Relaxed point defects in C3H2NS2 (P21/c)

Each is one defect in a periodic cell, named by the atoms that it adds and removes. Nearby atoms may have rearranged, and its site needn't be the most stable one. Unless it was free, the lattice is the bulk crystal's, which may come from another functional.

S in place of one H atom (C36H23N12S25, charge +1), loosely relaxed in r2SCAN+rVV10:
96
Lattice="0 10.0809 0 1.5743 0 10.9886 11.603 0 0.1662" pbc="T T T"
S 3.641 2.35 0.2
S 7.383 2.385 0.275
S 11.163 2.345 0.429
N 0.413 4.914 0.526
N 4.184 4.976 0.635
N 7.919 5.01 0.732
C 0.406 3.696 0.985
C 4.211 3.76 1.081
C 7.926 3.789 1.175
H 3.7 0.189 1.329
H 7.435 0.214 1.381
C 3.961 1.231 1.483
C 7.689 1.255 1.55
H 11.209 0.215 1.593
C 11.59 1.227 1.666
H 1.985 6.172 2.01
H 5.832 6.201 2.08
H 9.676 6.278 2.204
S 1.274 3.303 2.422
C 0.77 1.671 2.503
C 4.487 1.714 2.62
C 8.193 1.736 2.699
S 4.802 3.41 2.678
S 8.502 3.428 2.768
S 1.927 8.453 2.812
C 2.251 6.762 2.881
S 5.756 8.475 2.899
C 6.094 6.786 2.957
C 9.953 6.883 3.063
S 9.509 8.518 3.055
H 1.114 1.092 3.356
H 4.737 1.138 3.507
H 8.422 1.158 3.589
C 2.799 6.296 4.015
C 6.654 6.314 4.085
H 3.055 5.256 4.185
H 6.931 5.276 4.238
C 10.62 6.391 4.177
S 11.156 4.831 4.412
C 2.491 8.819 4.413
C 6.325 8.826 4.502
C 10.183 8.909 4.6
N 2.437 10.029 4.878
N 6.28 10.032 4.973
N 10.124 0.04 5.074
S 3.124 7.432 5.279
S 6.966 7.438 5.363
S 10.901 7.575 5.437
S 2.253 2.652 5.747
S 6.187 2.661 5.834
N 2.966 0.06 6.14
S 9.887 2.668 6.113
N 6.794 0.046 6.243
N 10.708 0.104 6.3
C 2.93 1.273 6.599
C 6.781 1.258 6.703
C 10.644 1.292 6.839
H 2.326 4.819 6.85
C 2.621 3.787 7.005
H 6.264 4.827 6.95
C 6.525 3.785 7.106
H 9.978 4.786 7.288
C 10.278 3.75 7.394
H 4.577 8.915 7.52
H 8.439 8.966 7.608
H 12.305 8.905 7.681
C 3.229 3.326 8.109
S 3.588 1.637 8.165
C 7.077 3.307 8.232
S 7.393 1.612 8.288
S 4.541 6.636 8.341
S 11.362 1.584 8.382
C 10.945 3.252 8.448
S 8.37 6.688 8.416
C 4.864 8.332 8.39
S 12.215 6.635 8.513
C 12.596 8.314 8.545
C 8.726 8.376 8.473
H 3.531 3.915 8.969
H 7.355 3.89 9.105
H 11.276 3.818 9.313
C 1.622 8.776 9.474
C 5.437 8.811 9.505
C 9.308 8.84 9.591
H 1.933 9.807 9.611
H 5.709 9.851 9.65
H 9.59 9.877 9.744
C 5.2 6.286 9.912
C 9 6.328 9.996
C 12.914 6.271 10.055
N 5.223 5.071 10.362
N 12.926 5.047 10.502
N 8.974 5.116 10.454
S 1.989 7.645 10.726
S 5.796 7.693 10.779
S 9.653 7.713 10.86

S in place of one H atom (C36H23N12S25, charge -1), loosely relaxed in r2SCAN+rVV10:
96
Lattice="0 10.0809 0 1.5743 0 10.9886 11.603 0 0.1662" pbc="T T T"
S 3.654 2.346 0.187
S 11.254 2.341 0.345
S 7.422 2.375 0.418
N 0.446 4.899 0.586
N 4.168 4.974 0.615
N 7.928 5.043 0.694
C 0.442 3.667 1.008
C 4.208 3.762 1.069
C 7.994 3.846 1.185
H 3.732 0.194 1.327
H 11.258 0.142 1.415
C 11.653 1.145 1.531
C 3.993 1.237 1.472
H 7.623 0.283 1.659
C 7.851 1.34 1.74
H 1.877 6.147 1.987
H 5.87 6.196 2.031
H 9.919 6.342 2.19
C 0.778 1.556 2.417
S 1.218 3.212 2.48
C 4.524 1.729 2.601
S 4.827 3.429 2.661
S 8.733 3.605 2.738
C 8.448 1.903 2.802
C 2.212 6.737 2.836
S 1.912 8.436 2.775
C 6.114 6.784 2.909
S 5.698 8.461 2.871
S 9.637 8.611 3.014
C 10.091 6.933 3.081
H 1.08 0.952 3.268
H 4.789 1.154 3.484
H 8.795 1.376 3.688
C 2.745 6.255 3.965
C 6.722 6.33 4.014
H 7.078 5.314 4.145
H 2.931 5.205 4.154
C 10.652 6.48 4.235
C 2.511 8.787 4.367
C 6.315 8.836 4.451
C 10.175 9.02 4.609
S 11.173 4.94 4.705
N 2.507 10.001 4.82
N 6.241 10.038 4.93
N 10.082 0.129 5.125
S 3.091 7.379 5.238
S 7.022 7.467 5.285
S 10.85 7.684 5.495
S 2.136 2.563 5.736
S 6.178 2.663 5.779
N 3.037 0.029 6.086
N 6.767 0.05 6.199
S 9.964 2.702 6.18
N 10.63 0.116 6.399
C 2.922 1.228 6.563
C 6.761 1.258 6.659
H 2.059 4.722 6.841
H 6.294 4.827 6.892
C 10.582 1.276 6.967
C 2.448 3.72 6.989
C 6.529 3.781 7.058
H 10.061 4.792 7.385
C 10.307 3.747 7.513
H 4.507 8.877 7.48
H 8.442 8.968 7.576
H 12.2 8.88 7.723
S 3.555 1.628 8.134
C 3.094 3.296 8.084
C 7.064 3.303 8.19
S 7.35 1.603 8.258
S 4.499 6.6 8.31
S 8.323 6.69 8.393
C 4.805 8.3 8.351
S 11.285 1.536 8.538
S 12.207 6.598 8.537
C 8.685 8.379 8.454
C 10.912 3.227 8.588
C 12.534 8.294 8.576
H 3.338 3.895 8.954
H 7.359 3.886 9.057
H 11.225 3.783 9.464
C 1.555 8.775 9.495
C 5.378 8.789 9.46
C 9.261 8.833 9.576
H 1.831 9.816 9.627
H 5.637 9.833 9.599
H 9.569 9.863 9.72
C 5.163 6.259 9.882
C 8.94 6.317 9.973
C 12.923 6.251 10.091
N 5.195 5.05 10.342
N 8.915 5.109 10.441
N 12.969 5.038 10.538
S 5.755 7.676 10.735
S 1.969 7.659 10.756
S 9.602 7.696 10.841

S in place of one N atom (C36H24N11S25, charge -2, atomic moments summing to 0.5 μB), relaxed in r2SCAN+rVV10:
96
Lattice="0 10.0809 0 1.5743 0 10.9886 11.603 0 0.1662" pbc="T T T"
S 7.186 2.537 0.131
S 0.516 7.499 0.121
S 3.448 2.376 0.247
N 7.78 5.142 0.595
S 11.203 2.245 0.656
N 4.11 4.969 0.664
N 0.464 4.8 0.801
C 7.795 3.918 1.033
C 4.071 3.76 1.136
H 7.268 0.34 1.193
C 0.338 3.612 1.309
H 3.493 0.202 1.366
C 7.535 1.377 1.372
C 3.773 1.239 1.518
H 10.982 0.156 1.908
C 11.388 1.159 1.998
H 5.706 6.175 1.985
H 9.786 5.944 2.092
H 1.837 6.108 2.215
C 8.096 1.826 2.503
C 4.329 1.702 2.646
S 8.436 3.514 2.602
S 4.649 3.396 2.732
S 9.356 8.198 2.658
S 5.587 8.444 2.817
S 0.915 3.266 2.91
C 9.941 6.589 2.948
C 5.956 6.76 2.863
S 1.897 8.415 2.963
C 11.991 1.621 3.102
C 2.149 6.711 3.062
H 8.378 1.213 3.362
H 4.583 1.109 3.518
H 12.135 1.058 4.024
C 6.531 6.295 3.981
H 6.846 5.267 4.115
C 10.491 6.197 4.118
C 9.448 9.025 4.143
H 10.796 5.151 4.184
C 2.684 6.24 4.196
H 2.895 5.192 4.372
C 6.173 8.799 4.414
C 2.622 8.788 4.495
N 9.177 10.051 4.673
N 2.732 10.015 4.9
N 6.116 10 4.895
S 6.842 7.418 5.26
S 3.076 7.381 5.44
S 10.741 7.219 5.46
S 6.318 2.642 5.631
S 2.561 2.626 5.726
S 10.416 2.871 6.039
N 3.214 0.038 6.182
N 6.62 0.005 6.17
S 11.527 0.1 6.405
C 6.76 1.224 6.574
C 3.165 1.251 6.635
H 6.464 4.821 6.722
C 6.679 3.773 6.896
H 2.476 4.79 6.855
C 11.107 1.578 6.994
C 2.785 3.763 7.017
H 10.23 5.11 6.979
H 8.769 8.924 7.204
C 10.486 4.089 7.26
H 4.714 8.926 7.53
C 7.196 3.296 8.036
H 12.671 8.957 8.049
S 7.456 1.589 8.127
C 8.91 8.384 8.135
C 3.289 3.308 8.172
S 8.327 6.761 8.212
S 3.648 1.622 8.262
S 4.647 6.641 8.317
C 4.972 8.333 8.402
C 10.91 3.705 8.478
S 11.385 2.056 8.639
S 12.58 6.62 8.696
C 1.313 8.302 8.72
H 7.487 3.892 8.896
H 3.476 3.9 9.062
C 9.538 8.851 9.224
H 11.012 4.345 9.344
H 9.974 9.842 9.295
C 5.518 8.797 9.534
H 5.788 9.834 9.696
C 8.917 6.428 9.809
C 5.231 6.274 9.909
C 1.816 8.704 9.896
C 1.522 6.163 10.119
H 2.074 9.733 10.124
N 8.78 5.249 10.337
N 5.189 5.063 10.381
N 1.518 4.925 10.524
S 9.715 7.785 10.581
S 5.826 7.662 10.81
